Relaxed point defects in La3Pd2Al9 (Imm2)

Each is one defect in a periodic cell, named by the atoms that it adds and removes. Nearby atoms may have rearranged, and its site needn't be the most stable one. Unless it was free, the lattice is the bulk crystal's, which may come from another functional.

One Pd vacancy (Al36La12Pd7), relaxed in r2SCAN:
55
Lattice="-6.5881 6.5139 -5.0577 -6.5881 -6.5139 -5.0577 -17.5682 0 0" pbc="T T T"
Al -13.184 -1.975 -7.377
Al -26.362 -1.947 -7.368
Al -13.171 1.831 -7.395
Al -21.966 1.881 -7.362
Al -26.366 1.964 -7.381
Al -21.947 -1.794 -7.319
Al -17.574 -1.818 -7.32
Al -19.751 -0.072 -7.34
Al -10.958 0.013 -7.254
Al -17.566 1.875 -7.34
Al -24.198 0.014 -7.247
Al -15.366 0 -7.222
Pd -21.927 -4.315 -6.564
Pd -13.181 -4.435 -6.484
Pd -8.795 -4.398 -6.484
Pd -17.598 -4.323 -6.549
Pd -21.968 4.363 -6.493
Pd -17.554 4.372 -6.483
Pd -8.795 4.401 -6.484
Al -13.184 4.375 -6.413
La -19.772 6.503 -5.052
La -19.759 -2.411 -5.032
La -15.364 -2.417 -4.983
La -10.992 -2.409 -5.01
La -6.605 -2.415 -5.02
Al -21.959 0.013 -4.964
Al -13.184 -0.001 -5.029
Al -8.803 0.018 -5.027
La -19.76 2.442 -5.016
La -15.344 2.44 -4.992
La -11.005 2.435 -5.003
La -6.605 2.43 -5.003
Al -17.554 0.005 -4.934
Al -21.967 -4.443 -3.954
Al -17.559 -4.464 -3.947
Al -8.797 -4.456 -3.907
Al -13.176 -4.449 -3.887
Al -21.97 4.46 -3.91
Al -17.54 4.456 -3.888
Al -8.813 4.467 -3.901
Al -6.588 0.018 -2.872
Al -19.759 0.008 -2.805
Al -15.417 -0.008 -2.772
Al -10.953 0.001 -2.767
Al -17.585 -1.976 -2.681
Al -13.172 -1.876 -2.689
Al -8.824 -1.903 -2.742
Al -4.351 -1.938 -2.731
Al -13.176 1.737 -2.69
Al -17.582 1.949 -2.691
Al -8.789 1.943 -2.694
Al -4.388 1.954 -2.684
La -17.567 -0.001 -0.029
La -8.753 -0.016 -0.035
La -4.433 -0.028 -0.025
